Relaxed surfaces of Rh2MnSi (Fm-3m)

Miller indices refer to the conventional cell with roughly a = 5.9 Å. A slab's termination, or an adsorbate's site, needn't be the most stable one. Unless it was free, the lattice is the bulk crystal's, which may come from another functional.

A (110) slab (5 Mn, 10 Rh and 5 Si atoms, net moment 23.3 μB), relaxed in r2SCAN+rVV10:
20
Lattice="4.1941 0 0 0 5.9314 0 0 0 22.7282" pbc="T T F"
Mn 0 0 6.906
Si 0 2.966 7.23
Rh 2.097 1.547 7.294
Rh 2.097 4.384 7.294
Si 2.097 0 9.179
Rh 0 1.461 9.283
Mn 2.097 2.966 9.32
Rh 0 4.47 9.283
Mn 0 0 11.364
Rh 2.097 1.464 11.364
Si 0 2.966 11.364
Rh 2.097 4.467 11.364
Rh 0 1.461 13.445
Mn 2.097 2.966 13.408
Rh 0 4.47 13.445
Si 2.097 0 13.55
Rh 2.097 1.547 15.434
Rh 2.097 4.384 15.434
Si 0 2.966 15.498
Mn 0 0 15.822

A (331) slab (16 Mn, 32 Rh and 16 Si atoms, net moment 74.2 μB), relaxed in r2SCAN+rVV10:
64
Lattice="4.1941 0 0 0 18.2817 0 0 0 25.226" pbc="T T F"
Mn 0 0.01 7.166
Rh 0 7.6 7.742
Rh 2.097 16.8 7.732
Si 0 15.385 7.935
Si 2.097 6.282 7.972
Mn 2.097 3.26 8.164
Rh 0 4.831 8.325
Mn 0 12.443 8.251
Rh 2.097 14.018 8.307
Rh 0 1.866 8.953
Rh 2.097 10.984 8.965
Si 2.097 0.525 9.131
Si 0 9.594 9.166
Rh 2.097 8.195 9.61
Rh 0 17.315 9.634
Mn 0 6.729 9.958
Mn 2.097 15.862 9.982
Rh 2.097 5.25 10.246
Rh 0 14.394 10.262
Si 0 3.827 10.509
Si 2.097 12.94 10.469
Rh 2.097 2.428 10.896
Rh 0 11.561 10.881
Mn 0 0.975 11.276
Mn 2.097 10.117 11.27
Rh 0 8.686 11.609
Rh 2.097 17.821 11.608
Si 2.097 7.203 11.906
Si 0 16.325 11.955
Rh 0 5.765 12.295
Rh 2.097 14.887 12.307
Mn 2.097 4.341 12.614
Mn 0 13.46 12.612
Rh 0 2.913 12.919
Rh 2.097 12.035 12.931
Si 2.097 1.475 13.271
Si 0 10.598 13.32
Rh 2.097 9.115 13.617
Rh 0 18.261 13.618
Mn 2.097 16.826 13.95
Mn 0 7.683 13.956
Rh 2.097 6.239 14.345
Rh 0 15.373 14.33
Si 2.097 13.973 14.717
Si 0 4.861 14.757
Rh 2.097 3.406 14.964
Rh 0 12.551 14.98
Mn 0 1.939 15.244
Mn 2.097 11.072 15.268
Rh 2.097 0.485 15.592
Rh 0 9.605 15.616
Si 2.097 8.206 16.06
Si 0 17.276 16.095
Rh 0 6.817 16.261
Rh 2.097 15.935 16.273
Rh 0 3.782 16.919
Rh 2.097 12.97 16.901
Mn 2.097 5.358 16.975
Mn 0 14.541 17.062
Si 2.097 2.416 17.291
Si 0 11.519 17.254
Rh 0 1 17.494
Rh 2.097 10.201 17.484
Mn 2.097 17.791 18.06

A (211) slab (9 Mn, 18 Rh and 9 Si atoms, net moment 41.6 μB), relaxed in r2SCAN+rVV10:
36
Lattice="4.1941 0 0 0 10.2734 0 0 0 24.0259" pbc="T T F"
Mn 2.097 3.527 7.022
Rh 2.097 0.823 7.32
Rh 2.097 6.124 7.393
Si 2.097 8.588 7.419
Mn 0 0.024 8.24
Si 0 5.201 8.27
Rh 0 2.682 8.376
Rh 0 7.786 8.448
Si 2.097 1.746 9.511
Rh 2.097 4.303 9.588
Mn 2.097 6.872 9.679
Rh 2.097 9.441 9.662
Rh 0 0.848 10.774
Mn 0 3.432 10.761
Rh 0 5.995 10.837
Si 0 8.568 10.825
Mn 2.097 0 12.013
Rh 2.097 2.558 11.952
Si 2.097 5.137 12.013
Rh 2.097 7.715 12.074
Si 0 1.705 13.201
Rh 0 4.279 13.189
Mn 0 6.841 13.265
Rh 0 9.425 13.251
Mn 2.097 3.401 14.347
Rh 2.097 0.832 14.363
Rh 2.097 5.971 14.438
Si 2.097 8.528 14.515
Rh 0 2.488 15.578
Rh 0 7.591 15.65
Si 0 5.072 15.756
Mn 0 10.249 15.785
Si 2.097 1.686 16.607
Rh 2.097 4.149 16.633
Rh 2.097 9.45 16.705
Mn 2.097 6.747 17.004

A (210) slab (16 Mn, 32 Rh and 16 Si atoms, net moment 76.1 μB), relaxed in r2SCAN+rVV10:
64
Lattice="5.9314 0 0 0 13.2629 0 0 0 24.9503" pbc="T T F"
Mn 0 13.24 7.089
Si 2.966 13.036 7.451
Rh 1.476 4.661 8.002
Rh 4.455 4.661 8.002
Rh 1.503 11.283 7.989
Rh 4.429 11.283 7.989
Mn 0 9.133 8.104
Mn 2.966 2.641 8.168
Si 0 2.828 8.571
Si 2.966 9.314 8.551
Rh 1.464 0.75 9.128
Rh 4.468 0.75 9.128
Rh 1.541 7.376 9.219
Rh 4.39 7.376 9.219
Si 2.966 5.378 9.749
Mn 0 5.393 9.829
Si 0 11.934 9.803
Mn 2.966 11.987 9.897
Rh 1.507 3.324 10.494
Rh 4.425 3.324 10.494
Rh 1.462 9.966 10.494
Rh 4.469 9.966 10.494
Si 2.966 1.349 11.117
Mn 0 1.354 11.142
Si 0 7.938 11.054
Mn 2.966 7.976 11.172
Rh 1.502 5.957 11.839
Rh 4.43 5.957 11.839
Rh 1.467 12.621 11.823
Rh 4.465 12.621 11.823
Si 0 3.997 12.471
Mn 2.966 3.974 12.478
Mn 0 10.615 12.473
Si 2.966 10.592 12.479
Rh 1.499 1.969 13.127
Rh 4.432 1.969 13.127
Rh 1.464 8.632 13.111
Rh 4.467 8.632 13.111
Mn 0 6.614 13.778
Si 0 13.24 13.833
Mn 2.966 13.235 13.808
Si 2.966 6.651 13.896
Rh 1.503 4.623 14.457
Rh 4.428 4.623 14.457
Rh 1.459 11.265 14.456
Rh 4.472 11.265 14.456
Mn 0 2.602 15.053
Si 2.966 2.655 15.147
Mn 2.966 9.196 15.121
Si 0 9.211 15.201
Rh 1.425 7.213 15.731
Rh 4.507 7.213 15.731
Rh 1.502 0.576 15.823
Rh 4.429 0.576 15.823
Si 0 5.275 16.399
Si 2.966 11.761 16.379
Mn 2.966 5.456 16.846
Mn 0 11.948 16.783
Rh 1.489 9.928 16.949
Rh 4.442 9.928 16.949
Rh 1.463 3.306 16.961
Rh 4.468 3.306 16.961
Si 0 1.554 17.5
Mn 2.966 1.35 17.862

A (111) slab (3 Mn, 6 Rh and 3 Si atoms, net moment 13.4 μB), relaxed in r2SCAN+rVV10 with the first 4 atoms held:
12
Lattice="4.1941 0 0 -2.097 3.6322 0 0 0 23.7573" pbc="T T F"
Mn 0 2.421 10.594
Rh 2.097 1.211 11.451
Si 0 0 12.307
Rh 0 2.421 13.163
Mn 0 0 7.085
Rh 0 2.421 8.135
Si 2.097 1.211 8.756
Rh 0 0 9.755
Mn 2.097 1.211 13.989
Rh 0 0 14.849
Si 0 2.421 15.705
Rh 2.097 1.211 16.371
